Relaxed structures: In0.8125Ga0.1875As/In0.6875Al0.125Ga0.1875As0.5P0.5 on InP(001)

Each layer is strained to the substrate's lattice, and an alloy is one quasirandom cell.

A superlattice of the two layers (Al3As34Ga10In35P14), relaxed in r2SCAN:
96
Lattice="8.3226 0 0 0 8.3226 0 0 0 35.8053" pbc="T T T"
Ga 4.181 4.191 0.743
In 8.303 4.225 0.67
In 4.189 8.304 0.77
In 8.285 8.266 0.771
As 2.162 4.188 2.14
As 6.163 4.27 2.232
As 2.085 8.311 2.29
As 6.225 8.209 2.399
In 2.112 2.133 3.769
In 6.219 2.125 3.778
In 2.11 6.201 3.806
Ga 6.2 6.191 3.805
As 8.221 6.22 5.225
As 0.007 2.087 5.305
As 4.251 6.141 5.338
As 4.163 2.181 5.4
Ga 4.182 4.173 6.839
In 8.311 4.175 6.849
In 4.178 8.308 6.846
In 8.305 8.296 6.848
As 2.187 4.174 8.294
As 6.142 4.16 8.32
As 2.091 8.313 8.421
As 6.231 8.321 8.449
In 2.126 2.127 9.955
In 6.206 2.125 9.962
In 2.125 6.198 9.956
In 6.203 6.195 9.963
As 8.318 2.113 11.492
As 0.004 6.204 11.479
As 4.177 2.186 11.615
As 4.163 6.136 11.602
In 8.302 8.311 13.024
Ga 4.179 4.171 13.088
In 8.303 4.167 13.113
In 4.176 8.314 13.063
As 2.196 4.141 14.538
As 2.068 0.018 14.579
As 6.125 4.237 14.627
As 6.248 8.236 14.652
In 2.114 6.236 16.1
Ga 6.198 6.246 16.095
In 2.136 2.083 16.167
In 6.199 2.068 16.15
As 8.219 6.205 17.502
As 4.255 6.339 17.622
As 8.322 2.099 17.669
As 4.176 1.967 17.812
In 8.313 8.258 19.129
In 4.213 4.218 19.175
In 8.27 4.209 19.193
Ga 4.187 8.245 19.202
P 2.169 8.199 20.542
P 6.167 8.217 20.561
As 2.092 4.255 20.705
P 6.23 4.261 20.71
In 6.214 2.037 22.001
Al 2.07 6.326 22.019
Ga 6.249 6.283 21.978
In 2.122 1.977 22.056
P 8.309 6.289 23.256
P 8.301 2.06 23.442
As 4.175 6.36 23.387
P 4.201 1.96 23.557
In 8.295 4.224 24.807
Al 4.233 0.002 24.907
In 4.182 4.163 24.866
In 8.255 8.28 24.865
As 2.17 0.011 26.249
P 6.15 8.239 26.344
As 2.067 4.145 26.377
As 6.245 4.256 26.468
In 2.112 6.286 27.849
Ga 6.199 6.343 27.802
In 2.068 2.028 27.92
In 6.246 1.997 27.869
As 8.207 6.298 29.223
As 4.266 6.361 29.344
P 8.302 2.036 29.373
As 4.177 1.961 29.496
In 4.224 4.213 30.85
In 8.252 4.171 30.757
Ga 4.185 8.265 30.922
In 8.307 8.314 30.891
As 2.048 4.257 32.299
P 6.268 4.251 32.344
P 2.184 8.229 32.282
P 6.144 8.241 32.309
Ga 6.263 6.249 33.649
In 2.121 2.046 33.745
In 6.209 2.083 33.716
Al 2.052 6.287 33.672
P 8.313 6.289 34.935
As 4.165 6.16 35.026
P 8.307 2.048 35.145
P 4.185 2.18 35.256
